Relaxed structures from a DFT study of interstitial H in amorphous In2O3

They can include metastable forms and reference structures, such as a clean host or a free molecule. Learned potentials proposed many of the starting structures, and made any amorphous part.

A periodic cell (HIn72O108, charge +1), relaxed in r2SCAN:
181
Lattice="13.4645 0 0 0 13.4645 0 0 0 13.4645" pbc="T T T"
O 0.557 4.333 0.089
O 2.83 2.008 0.19
In 7.095 0.071 0.291
In 0.893 0.701 0.346
O 8.433 1.697 0.251
In 7.78 5.157 0.256
In 13.374 6.535 0.319
In 10.427 1.024 0.447
In 4.771 3.062 0.472
In 3.871 0.036 0.578
O 11.389 5.835 0.638
In 10.368 7.717 0.577
O 6.868 9.781 0.604
O 4.173 7.996 0.738
O 5.526 12.102 0.692
In 3.29 6.052 0.905
In 6.343 7.788 0.918
O 12.438 8.339 0.914
In 8.838 10.665 0.854
O 2.037 12.513 0.984
O 12.352 0.338 1.1
O 11.395 2.893 1.126
O 8.45 7.009 1.303
O 9.922 12.511 1.312
O 5.929 5.744 1.357
O 13.036 10.979 1.677
O 3.447 4.163 1.925
O 1.895 9.239 1.923
O 10.081 9.406 1.862
O 1.262 5.984 2.036
In 1.316 3.84 2.081
O 8.824 4.42 2.125
O 6.019 2.989 2.22
O 0.955 1.782 2.266
In 11.013 4.63 2.25
O 7.266 0.459 2.358
In 8.143 2.487 2.426
O 3.998 0.818 2.538
In 5.979 10.913 2.485
In 11.726 12.307 2.527
In 1.674 11.244 2.588
O 10.004 1.386 2.84
In 12.28 1.807 2.834
In 12.593 9.168 2.797
In 3.759 8.76 2.896
O 8.025 11.067 2.901
O 5.868 8.718 2.962
O 3.892 10.895 3.032
In 5.17 4.883 3.102
O 3.77 6.623 3.196
O 12.787 3.84 3.301
In 8.562 6.314 3.307
In 8.902 13.022 3.305
In 5.689 1.184 3.669
In 2.389 1.202 3.836
O 10.534 5.904 3.812
O 12.614 0.106 3.926
In 1.808 6.824 3.88
In 9.355 9.755 4.013
O 10.448 11.693 4.098
O 0.04 7.8 4.157
O 0.186 10.688 4.236
O 5.936 12.395 4.225
O 2.005 12.641 4.186
O 6.821 5.757 4.336
O 11.211 8.977 4.377
O 7.363 2.262 4.5
O 8.322 8.031 4.493
O 1.854 3.07 4.568
O 2.663 8.758 4.811
O 4.891 3.931 4.936
In 6.32 7.955 4.94
In 3.949 12.055 4.858
In 11.638 7.128 5.147
O 4.205 0.767 5.237
In 0.043 3.88 5.329
In 0.131 12.52 5.424
O 8.559 13.183 5.426
O 1.61 5.524 5.509
O 5.652 9.915 5.581
In 6.873 4.072 5.675
In 0.693 9.334 5.753
In 6.943 11.594 5.89
In 3.138 4.079 5.959
O 8.668 10.503 6.149
O 12.018 2.684 6.195
O 12.418 5.441 6.158
In 10.254 12.121 6.198
In 8.417 1.563 6.348
O 8.914 3.587 6.317
O 1.246 0.517 6.492
O 5.042 7.341 6.514
In 3.924 9.165 6.572
In 10.732 4.348 6.725
O 10.065 6.619 6.782
O 12.928 7.966 6.823
O 3.539 11.39 6.823
O 12.012 13.099 6.834
O 6.568 2.325 7.134
In 4.831 1.122 7.192
O 0.599 11.041 7.225
In 1.227 6.554 7.309
O 3.675 2.788 7.438
O 2.046 8.54 7.396
O 6.876 5.208 7.533
In 13.128 1.47 7.566
O 10.873 10.738 7.604
O 6.234 12.694 7.585
O 3.01 5.438 7.83
O 0.804 3.374 7.982
In 8.372 6.653 7.959
In 2.006 12.666 7.965
O 9.019 0.625 8.122
In 4.99 6.085 8.206
In 11.642 7.067 8.245
In 9.147 9.855 8.268
H 5.915 9.225 8.546
O 7.618 8.472 8.588
O 4.97 9.544 8.6
In 12.347 11.742 8.627
O 3.81 0.138 8.748
O 11.05 4.986 8.724
In 4.716 11.663 8.789
In 6.872 3.389 8.919
O 0.057 6.37 9.014
In 2.767 3.639 9.075
In 1.26 9.581 9.053
O 0.341 13.33 9.121
O 12.087 2.122 9.343
O 10.42 8.34 9.303
In 12.979 4.197 9.438
In 7.441 13.203 9.399
O 2.594 11.184 9.524
O 5.153 4.355 9.576
O 8.552 11.347 9.63
In 10.151 1.386 9.75
O 8.789 3.141 9.862
O 12.892 10.05 9.856
O 8.383 6.08 9.962
O 6.405 1.621 10.055
O 5.108 6.923 10.102
O 11.215 12.89 10.111
O 2.362 8.233 10.237
O 5.749 12.307 10.548
O 1.447 4.638 10.566
In 9.916 4.851 10.629
In 4.388 8.763 10.591
O 3.19 2.425 10.668
In 12.851 0.632 10.895
In 4.577 0.88 10.853
In 1.117 6.715 10.911
O 8.683 0.485 11.044
In 7.841 7.855 10.98
In 11.472 8.832 11.061
O 6.376 9.305 11.139
O 11.908 4.588 11.19
In 9.655 12 11.266
In 5.393 5.324 11.469
In 2.181 11.617 11.581
O 12.791 7.371 11.746
In 7.911 2.479 11.79
O 11.106 1.593 11.973
O 3.356 13.161 12.017
O 9.67 8.14 12.094
O 3.865 10.158 12.119
O 0.372 2.009 12.171
In 2.082 3.37 12.194
O 10.983 10.639 12.248
O 0.297 12.678 12.191
O 1.057 10.043 12.349
In 5.985 10.919 12.349
O 9.138 4.196 12.447
O 6.792 6.685 12.454
O 6.416 3.794 12.586
O 3.792 4.727 12.721
O 8.04 11.863 12.749
In 12.229 3.366 12.756
O 1.863 6.98 12.947
O 5.492 1.195 12.979
In 12.853 10.981 13.07
In 2.484 8.977 13.36

A periodic cell (HIn72O108, charge +1), relaxed in HSE06:
181
Lattice="13.4645 0 0 0 13.4645 0 0 0 13.4645" pbc="T T T"
O 0.551 4.332 0.068
O 8.421 1.681 0.245
O 2.838 2.016 0.177
In 7.082 0.068 0.298
In 0.89 0.705 0.337
In 7.765 5.158 0.257
In 13.357 6.549 0.311
In 10.415 1.032 0.458
In 4.766 3.067 0.48
In 3.875 0.044 0.573
O 11.384 5.859 0.64
In 10.361 7.731 0.581
O 6.841 9.774 0.615
O 4.16 7.979 0.745
O 5.522 12.096 0.697
In 3.268 6.054 0.909
In 6.325 7.785 0.93
O 12.428 8.337 0.938
In 8.795 10.682 0.872
O 2.041 12.552 1.01
O 12.35 0.348 1.098
O 11.396 2.901 1.111
O 8.443 7.001 1.289
O 9.919 12.515 1.311
O 5.944 5.752 1.383
O 13.03 10.987 1.68
O 10.033 9.413 1.833
O 3.433 4.173 1.925
O 1.916 9.278 1.916
In 1.299 3.849 2.035
O 1.239 5.975 2.041
O 8.818 4.408 2.115
O 0.957 1.804 2.247
O 6.006 2.996 2.226
In 10.999 4.634 2.224
O 7.266 0.463 2.361
In 8.127 2.491 2.431
O 4.013 0.831 2.53
In 5.96 10.909 2.5
In 11.718 12.313 2.512
In 1.687 11.266 2.592
O 9.991 1.389 2.818
In 12.281 1.802 2.808
In 12.635 9.172 2.8
In 3.738 8.757 2.914
O 8.006 11.08 2.902
O 5.835 8.722 2.976
In 5.162 4.891 3.107
O 3.886 10.895 3.071
O 3.739 6.622 3.184
O 12.768 3.821 3.281
In 8.553 6.317 3.287
In 8.902 13.028 3.302
In 5.696 1.172 3.669
In 2.398 1.223 3.79
O 10.528 5.936 3.755
O 12.607 0.107 3.906
In 1.798 6.792 3.892
In 9.362 9.752 3.983
O 10.442 11.689 4.074
O 0.057 7.806 4.151
O 0.224 10.694 4.249
O 5.928 12.386 4.246
O 2.01 12.679 4.175
O 6.837 5.755 4.334
O 11.216 8.965 4.334
O 8.31 8.046 4.448
O 7.342 2.267 4.502
O 1.841 3.041 4.604
O 2.667 8.729 4.83
In 6.332 7.962 4.948
In 3.938 12.082 4.869
O 4.887 4 4.961
In 11.637 7.125 5.116
O 4.218 0.782 5.232
In 0.022 3.874 5.29
In 0.134 12.536 5.411
O 8.586 13.196 5.422
O 1.598 5.508 5.529
O 5.676 9.899 5.609
In 6.88 4.083 5.679
In 0.71 9.328 5.758
In 6.947 11.587 5.895
In 3.129 4.06 5.963
O 12.37 5.418 6.083
O 8.676 10.517 6.136
O 12.052 2.691 6.231
In 10.266 12.101 6.167
O 8.926 3.565 6.299
In 8.397 1.558 6.351
O 1.23 0.49 6.522
O 5.067 7.347 6.534
In 3.94 9.159 6.572
In 10.732 4.331 6.735
O 10.068 6.617 6.792
O 12.953 7.931 6.797
O 3.544 11.384 6.814
O 12.013 13.08 6.811
O 6.556 2.328 7.133
In 4.819 1.129 7.189
O 0.608 11.026 7.227
In 1.266 6.563 7.323
O 3.67 2.791 7.447
O 2.064 8.541 7.406
O 6.905 5.211 7.541
In 13.128 1.458 7.586
O 10.859 10.76 7.608
O 6.239 12.684 7.585
O 3.025 5.422 7.832
In 8.388 6.661 7.977
In 1.996 12.653 7.974
O 8.974 0.659 8.142
O 0.803 3.331 8.06
In 5.006 6.066 8.209
In 11.657 7.057 8.222
In 9.159 9.862 8.275
O 7.651 8.48 8.576
H 5.914 9.246 8.56
O 4.974 9.558 8.616
In 12.347 11.735 8.62
O 3.808 0.132 8.73
O 11.064 4.979 8.718
In 4.718 11.672 8.778
In 6.876 3.359 8.921
O 0.067 6.355 8.997
In 1.274 9.591 9.05
In 2.739 3.626 9.073
O 0.328 13.316 9.126
O 10.477 8.354 9.284
O 12.065 2.1 9.351
In 7.437 13.194 9.412
In 12.971 4.192 9.452
O 2.594 11.194 9.527
O 5.208 4.362 9.585
O 8.562 11.35 9.637
In 10.139 1.37 9.749
O 12.915 10.055 9.842
O 8.776 3.138 9.877
O 8.441 6.124 9.977
O 6.4 1.604 10.069
O 5.049 6.9 10.105
O 11.21 12.885 10.105
O 2.351 8.246 10.251
O 5.746 12.292 10.54
O 1.451 4.65 10.58
In 9.912 4.834 10.63
In 4.394 8.753 10.586
O 3.212 2.442 10.666
In 12.838 0.616 10.896
In 4.574 0.881 10.858
In 1.119 6.72 10.91
O 8.688 0.48 11.046
In 7.861 7.854 11.025
In 11.491 8.838 11.049
O 11.888 4.551 11.189
O 6.38 9.28 11.155
In 9.659 11.998 11.266
In 5.386 5.317 11.474
In 2.195 11.615 11.577
O 12.803 7.379 11.739
In 7.905 2.483 11.802
O 11.117 1.568 11.995
O 3.37 13.15 12.017
O 9.687 8.171 12.1
O 3.873 10.138 12.112
O 0.384 1.998 12.158
In 2.091 3.371 12.185
O 11.029 10.656 12.205
O 0.309 12.685 12.193
O 9.103 4.205 12.436
O 1.081 10.075 12.386
In 5.983 10.903 12.35
O 6.779 6.675 12.457
O 6.404 3.79 12.598
In 12.245 3.333 12.744
O 3.792 4.734 12.733
O 8.032 11.861 12.757
O 5.486 1.191 12.995
O 1.846 6.99 12.961
In 12.866 10.999 13.072
In 2.493 8.974 13.362

A periodic cell (HIn72O108, charge +1), relaxed in r2SCAN:
181
Lattice="13.4645 0 0 0 13.4645 0 0 0 13.4645" pbc="T T T"
O 0.571 4.321 0.111
In 7.095 0.018 0.245
O 8.417 1.665 0.248
O 2.821 1.969 0.188
In 0.909 0.687 0.314
In 7.736 5.117 0.336
In 13.423 6.516 0.314
In 10.424 1.016 0.404
In 4.735 3.005 0.535
In 3.893 13.417 0.549
O 11.454 5.758 0.623
In 10.427 7.631 0.646
O 5.58 11.945 0.606
O 4.206 7.927 0.721
In 8.908 10.62 0.669
In 3.315 6.033 0.933
In 6.369 7.817 0.975
O 12.476 8.272 0.966
O 2.039 12.489 0.961
O 12.365 0.34 1.063
O 11.373 2.872 1.121
O 9.948 12.494 1.211
O 8.499 6.963 1.333
O 5.979 5.768 1.474
O 13.048 10.952 1.643
O 10.148 9.426 1.779
O 2.006 9.226 1.926
O 3.461 4.158 1.992
In 1.313 3.86 2.114
O 8.829 4.368 2.145
O 1.31 5.995 2.052
O 0.936 1.793 2.232
O 7.218 0.419 2.321
O 6.008 2.975 2.269
In 10.988 4.614 2.255
In 8.134 2.449 2.426
O 4.018 0.768 2.502
In 11.73 12.297 2.451
In 5.928 11.126 2.558
In 1.685 11.22 2.574
O 5.917 9.037 2.657
O 8.018 11.078 2.672
O 9.981 1.343 2.802
In 12.272 1.793 2.802
In 12.604 9.171 2.806
In 3.882 8.799 2.94
O 3.848 10.982 3.099
In 5.198 4.905 3.185
In 8.891 12.994 3.216
O 12.76 3.832 3.292
In 8.489 6.266 3.341
O 3.834 6.668 3.291
In 2.381 1.236 3.746
In 5.676 1.229 3.666
O 10.513 5.941 3.776
In 9.349 9.733 3.783
O 12.525 0.09 3.908
In 1.845 6.885 3.877
O 10.409 11.647 3.989
O 1.93 12.71 4.131
O 0.051 7.812 4.182
O 0.18 10.696 4.218
O 8.247 8.085 4.329
O 11.181 8.98 4.348
O 5.914 12.496 4.254
O 6.897 5.576 4.395
O 7.384 2.21 4.523
O 1.815 3.078 4.528
O 2.696 8.804 4.816
In 3.873 12.168 4.854
O 4.861 3.985 5.03
In 11.608 7.13 5.135
O 4.161 0.856 5.212
In 0.011 3.889 5.309
In 0.122 12.555 5.392
O 8.6 13.158 5.397
O 1.603 5.535 5.484
O 5.604 10.069 5.642
In 6.88 4.016 5.736
H 4.868 6.827 5.718
In 6.984 8.549 5.828
In 0.637 9.347 5.754
In 6.927 11.766 5.922
In 3.071 4.031 5.972
O 8.504 10.423 6.016
In 10.282 12.037 6.063
O 11.979 2.696 6.176
O 12.426 5.451 6.173
In 8.428 1.533 6.357
O 8.907 3.554 6.424
O 1.195 0.555 6.488
O 5.12 7.353 6.497
In 3.83 9.295 6.581
In 10.725 4.36 6.748
O 10.045 6.569 6.751
O 12.828 7.997 6.805
O 3.424 11.521 6.77
O 11.961 13.083 6.783
O 6.54 2.291 7.142
In 4.78 1.121 7.198
O 0.533 11.054 7.213
In 1.157 6.531 7.282
O 1.944 8.521 7.342
O 3.601 2.763 7.468
O 10.798 10.714 7.528
In 13.07 1.49 7.554
O 6.858 5.172 7.631
O 6.184 12.765 7.601
O 3.006 5.444 7.807
O 7.676 8.353 7.772
O 0.747 3.424 7.971
In 1.95 12.719 7.977
In 8.47 6.491 8.109
O 8.953 0.67 8.17
In 11.595 7.105 8.233
In 9.091 9.825 8.233
In 4.976 5.995 8.301
O 4.634 9.597 8.49
In 12.284 11.743 8.571
O 3.789 0.13 8.769
O 10.938 5.055 8.768
In 4.66 11.624 8.772
In 6.845 3.326 8.942
O 0.004 6.375 9
In 1.217 9.602 9.021
In 2.694 3.639 9.088
O 0.256 13.383 9.077
O 12.035 2.172 9.32
O 10.318 8.352 9.292
In 12.914 4.233 9.449
In 7.404 13.205 9.416
O 2.442 11.26 9.521
O 5.13 4.279 9.636
O 8.536 11.323 9.579
In 10.114 1.448 9.767
O 12.816 10.043 9.817
O 8.745 3.21 9.92
O 6.381 1.605 10.113
O 8.338 6.259 10.135
O 11.194 12.903 10.068
O 4.914 6.832 10.163
O 2.297 8.266 10.203
In 4.383 8.777 10.385
O 5.732 12.287 10.517
O 1.408 4.641 10.573
O 3.127 2.404 10.665
In 9.861 4.944 10.734
In 4.529 0.869 10.841
O 6.442 9.296 10.767
In 12.826 0.641 10.881
In 1.126 6.73 10.895
O 8.676 0.493 11.035
In 11.469 8.805 11.04
O 11.863 4.603 11.208
In 9.66 12.013 11.203
In 7.845 7.952 11.446
In 5.352 5.276 11.518
In 2.177 11.579 11.582
O 12.812 7.382 11.745
In 7.881 2.488 11.822
O 11.093 1.612 11.943
O 3.928 10.094 12.032
O 3.332 13.138 12.007
O 9.822 7.973 12.139
O 0.349 2.012 12.164
In 2.067 3.363 12.21
O 10.933 10.617 12.245
In 6.071 10.808 12.174
O 0.272 12.66 12.159
O 1.083 10.02 12.391
O 9.1 4.199 12.508
O 6.701 6.605 12.542
O 6.377 3.753 12.661
O 8.033 11.879 12.655
In 12.225 3.391 12.775
O 3.771 4.671 12.777
O 1.889 6.956 12.933
O 5.466 1.14 13.01
In 12.845 10.956 13.032
In 2.565 8.944 13.337
O 7.318 9.385 13.378

A periodic cell (HIn72O108, charge +1), relaxed in HSE06:
181
Lattice="13.4645 0 0 0 13.4645 0 0 0 13.4645" pbc="T T T"
O 0.558 4.317 0.093
O 8.407 1.651 0.238
O 2.822 1.979 0.177
In 7.079 0.02 0.254
In 0.902 0.696 0.307
In 7.735 5.123 0.338
In 13.394 6.526 0.311
In 10.409 1.018 0.417
In 4.731 3.017 0.539
In 3.892 13.435 0.545
O 11.435 5.789 0.628
In 10.415 7.66 0.646
O 5.572 11.955 0.621
O 4.189 7.896 0.682
In 8.835 10.632 0.702
In 3.278 6.035 0.936
In 6.336 7.813 0.966
O 12.462 8.269 0.995
O 2.041 12.53 0.979
O 12.359 0.341 1.062
O 11.373 2.875 1.106
O 9.936 12.496 1.223
O 8.497 6.964 1.324
O 5.998 5.775 1.486
O 13.043 10.963 1.648
O 10.098 9.444 1.755
O 2.029 9.27 1.905
O 3.444 4.164 1.987
In 1.294 3.864 2.071
O 8.827 4.356 2.126
O 1.28 5.982 2.063
O 0.932 1.812 2.219
In 10.974 4.618 2.23
O 7.222 0.429 2.326
O 5.989 2.977 2.28
In 8.119 2.457 2.436
In 11.713 12.295 2.441
O 4.018 0.777 2.501
O 5.861 9.048 2.625
In 5.9 11.124 2.566
In 1.697 11.248 2.573
O 7.991 11.089 2.696
O 9.965 1.347 2.79
In 12.266 1.784 2.78
In 12.658 9.172 2.811
In 3.85 8.802 2.951
O 3.831 10.987 3.143
In 5.198 4.915 3.18
O 3.801 6.67 3.239
In 8.887 12.998 3.215
O 12.74 3.81 3.272
In 8.492 6.283 3.325
In 5.678 1.215 3.659
In 2.382 1.257 3.713
O 10.507 5.957 3.738
In 9.362 9.729 3.765
O 12.518 0.084 3.886
In 1.845 6.844 3.896
O 10.399 11.644 3.986
O 1.925 12.747 4.124
O 0.081 7.818 4.18
O 0.22 10.693 4.225
O 8.232 8.105 4.32
O 11.192 8.956 4.298
O 5.897 12.49 4.262
O 6.931 5.537 4.36
O 7.359 2.209 4.528
O 1.807 3.06 4.559
O 2.716 8.763 4.839
In 3.854 12.201 4.863
O 4.853 4.096 5.064
In 11.62 7.12 5.106
O 4.173 0.875 5.212
In 13.458 3.88 5.272
In 0.118 12.564 5.38
O 8.604 13.167 5.395
O 1.597 5.523 5.516
In 6.885 4.022 5.734
O 5.626 10.061 5.675
H 4.92 6.816 5.775
In 0.654 9.34 5.761
In 7.032 8.589 5.858
In 6.924 11.774 5.92
In 3.065 4.018 5.981
O 8.498 10.443 6.024
O 12.384 5.422 6.099
In 10.277 12.039 6.052
O 12.012 2.697 6.203
In 8.403 1.529 6.361
O 8.917 3.532 6.404
O 1.18 0.532 6.509
O 5.155 7.351 6.545
In 3.853 9.291 6.585
In 10.727 4.341 6.748
O 10.053 6.555 6.765
O 12.85 7.958 6.781
O 3.428 11.52 6.761
O 11.96 13.069 6.763
O 6.528 2.298 7.144
In 4.772 1.126 7.2
O 0.538 11.05 7.197
In 1.2 6.546 7.306
O 1.956 8.531 7.353
O 3.604 2.769 7.479
O 10.792 10.737 7.523
In 13.071 1.476 7.571
O 6.879 5.165 7.635
O 6.185 12.764 7.6
O 3.016 5.427 7.826
O 7.734 8.361 7.779
O 0.742 3.378 8.041
In 1.942 12.703 7.975
In 8.475 6.486 8.103
O 8.92 0.68 8.175
In 11.61 7.087 8.214
In 4.989 5.962 8.32
In 9.128 9.829 8.261
O 4.61 9.615 8.506
In 12.293 11.735 8.559
O 3.786 0.126 8.758
O 10.964 5.03 8.755
In 4.662 11.635 8.764
In 6.854 3.299 8.946
O 0.011 6.355 8.984
In 1.238 9.604 9.03
In 2.654 3.619 9.084
O 0.249 13.369 9.078
O 12.015 2.146 9.328
O 10.386 8.366 9.279
In 7.405 13.189 9.428
In 12.906 4.22 9.461
O 2.435 11.27 9.522
O 8.554 11.316 9.596
O 5.195 4.284 9.661
In 10.106 1.419 9.76
O 12.841 10.044 9.789
O 8.739 3.188 9.926
O 6.379 1.586 10.123
O 8.413 6.289 10.128
O 11.192 12.895 10.057
O 4.897 6.818 10.165
O 2.292 8.258 10.213
In 4.393 8.763 10.38
O 5.738 12.267 10.505
O 1.405 4.648 10.586
O 3.146 2.423 10.664
In 9.86 4.908 10.718
In 4.526 0.875 10.838
O 6.445 9.27 10.788
In 12.816 0.624 10.877
In 1.115 6.729 10.899
O 8.682 0.481 11.029
In 11.488 8.825 11.035
O 11.845 4.564 11.209
In 9.67 12.011 11.213
In 5.349 5.277 11.534
In 7.857 7.942 11.455
In 2.196 11.585 11.575
O 12.806 7.387 11.736
In 7.873 2.491 11.832
O 11.104 1.577 11.964
O 3.934 10.081 12.017
O 3.363 13.126 12.004
O 0.359 2.002 12.148
In 2.072 3.366 12.203
O 9.812 8.071 12.157
O 11.006 10.652 12.194
In 6.063 10.799 12.169
O 0.296 12.676 12.158
O 1.106 10.054 12.413
O 9.068 4.207 12.487
O 6.71 6.598 12.535
O 6.37 3.753 12.676
O 8.028 11.882 12.666
In 12.237 3.35 12.76
O 3.766 4.68 12.785
O 1.852 6.963 12.947
O 5.461 1.145 13.026
In 12.87 10.989 13.038
In 2.569 8.939 13.325
O 7.264 9.401 13.406

A periodic cell (HIn72O108, charge +1), relaxed in r2SCAN:
181
Lattice="13.4645 0 0 0 13.4645 0 0 0 13.4645" pbc="T T T"
O 0.568 4.338 0.082
O 2.836 2.041 0.2
In 7.092 0.07 0.293
In 0.88 0.696 0.34
O 8.437 1.689 0.254
In 7.802 5.15 0.278
In 13.385 6.555 0.337
In 10.429 1.024 0.451
In 4.774 3.06 0.489
In 3.869 0.042 0.572
In 10.385 7.733 0.602
O 6.88 9.787 0.607
O 11.405 5.862 0.672
O 4.186 8.009 0.721
O 5.523 12.102 0.687
In 3.295 6.073 0.903
In 6.338 7.803 0.919
O 12.452 8.377 0.906
In 8.835 10.676 0.868
O 2.034 12.517 0.966
O 12.346 0.346 1.114
O 11.396 2.9 1.123
O 8.453 7.013 1.289
O 9.921 12.513 1.325
O 5.949 5.758 1.35
O 13.032 10.995 1.682
O 3.46 4.183 1.914
O 1.904 9.251 1.897
O 10.079 9.418 1.872
O 1.263 5.984 2.046
In 1.327 3.845 2.068
O 8.831 4.422 2.134
O 6.024 3.002 2.234
O 0.952 1.79 2.252
In 11.017 4.63 2.258
O 7.265 0.462 2.357
In 8.145 2.487 2.429
O 3.998 0.832 2.524
In 5.973 10.93 2.49
In 11.717 12.31 2.541
In 1.667 11.249 2.574
O 10.001 1.392 2.844
In 12.279 1.81 2.834
In 12.604 9.18 2.808
O 5.855 8.739 2.947
In 3.746 8.785 2.907
O 8.019 11.076 2.912
O 3.883 10.919 3.013
In 5.178 4.908 3.102
O 3.772 6.641 3.17
O 12.788 3.842 3.297
In 8.567 6.327 3.308
In 8.896 13.029 3.319
In 5.686 1.185 3.668
In 2.38 1.202 3.816
O 10.532 5.898 3.826
O 12.602 0.114 3.932
In 1.822 6.836 3.888
In 9.354 9.767 4.025
O 10.438 11.697 4.122
O 0.042 7.796 4.155
O 0.183 10.683 4.221
O 5.923 12.418 4.226
O 1.982 12.655 4.161
O 6.835 5.753 4.326
O 11.204 8.969 4.369
O 7.366 2.252 4.503
O 8.305 8.049 4.476
O 1.849 3.067 4.555
O 2.664 8.769 4.828
In 3.929 12.074 4.838
O 4.892 3.973 4.947
In 6.304 7.993 4.921
In 11.647 7.128 5.144
O 4.19 0.809 5.226
In 0.041 3.877 5.317
In 0.119 12.52 5.424
O 8.538 13.176 5.434
O 1.618 5.516 5.5
In 6.894 4.06 5.65
O 5.614 9.947 5.554
In 0.699 9.35 5.761
In 3.124 4.048 5.944
In 6.912 11.598 5.904
O 12.013 2.688 6.183
O 12.439 5.442 6.168
O 8.633 10.495 6.184
In 10.223 12.119 6.231
O 8.928 3.575 6.314
In 8.41 1.555 6.362
O 4.995 7.34 6.415
O 1.222 0.544 6.478
In 3.93 9.209 6.649
In 10.742 4.35 6.719
O 10.072 6.606 6.781
O 12.901 7.971 6.806
O 3.475 11.476 6.777
O 11.984 13.098 6.835
O 6.572 2.333 7.145
In 4.829 1.122 7.187
O 0.564 11.071 7.178
In 1.193 6.558 7.285
O 2.002 8.537 7.4
O 3.763 2.857 7.471
O 6.893 5.184 7.512
In 13.092 1.459 7.559
O 10.836 10.735 7.638
O 6.219 12.735 7.582
O 2.97 5.438 7.84
In 1.983 12.685 7.949
O 0.796 3.363 7.979
In 4.965 6.014 8.019
In 8.427 6.574 8.012
O 9.013 0.594 8.12
In 11.646 7.081 8.248
In 9.107 9.84 8.289
O 4.692 9.665 8.584
In 12.356 11.719 8.616
O 11.041 4.992 8.725
O 7.687 8.368 8.706
O 3.797 0.162 8.752
In 4.687 11.679 8.775
In 6.858 3.407 8.928
O 0.056 6.37 9.016
In 2.714 3.631 9.066
In 1.313 9.555 9.102
O 0.309 13.355 9.103
O 12.064 2.134 9.337
H 6.166 7.784 9.276
O 10.419 8.326 9.327
In 12.964 4.197 9.431
In 7.423 13.198 9.406
O 5.179 4.503 9.613
O 2.464 11.262 9.55
In 10.143 1.37 9.738
O 5.465 7.194 9.683
O 8.52 11.331 9.65
O 12.908 10.01 9.827
O 8.789 3.129 9.862
O 8.382 6.021 10.017
O 6.401 1.661 10.073
O 11.208 12.877 10.102
O 2.432 8.158 10.258
In 4.405 8.894 10.476
O 1.429 4.624 10.568
In 9.934 4.816 10.648
O 5.734 12.338 10.56
O 3.241 2.477 10.668
In 12.837 0.624 10.891
In 4.573 0.881 10.85
In 1.115 6.694 10.924
O 8.677 0.478 11.039
In 7.931 7.866 11.008
In 11.501 8.83 11.058
O 11.921 4.584 11.198
O 6.38 9.259 11.197
In 9.654 11.992 11.262
In 5.474 5.296 11.504
In 2.149 11.656 11.6
In 7.921 2.465 11.792
O 12.803 7.365 11.757
O 11.109 1.588 11.975
O 3.305 13.22 12.02
O 9.711 8.132 12.115
O 3.863 10.199 12.093
O 0.387 2 12.158
In 2.097 3.376 12.193
O 10.987 10.63 12.234
O 0.256 12.671 12.206
O 1.059 10.035 12.332
In 5.993 10.917 12.347
O 6.779 6.676 12.415
O 9.145 4.18 12.466
O 6.439 3.772 12.626
O 3.819 4.771 12.698
In 12.25 3.353 12.758
O 8.046 11.866 12.752
O 5.489 1.195 12.986
O 1.865 6.986 12.957
In 12.85 10.944 13.083
In 2.514 8.988 13.328
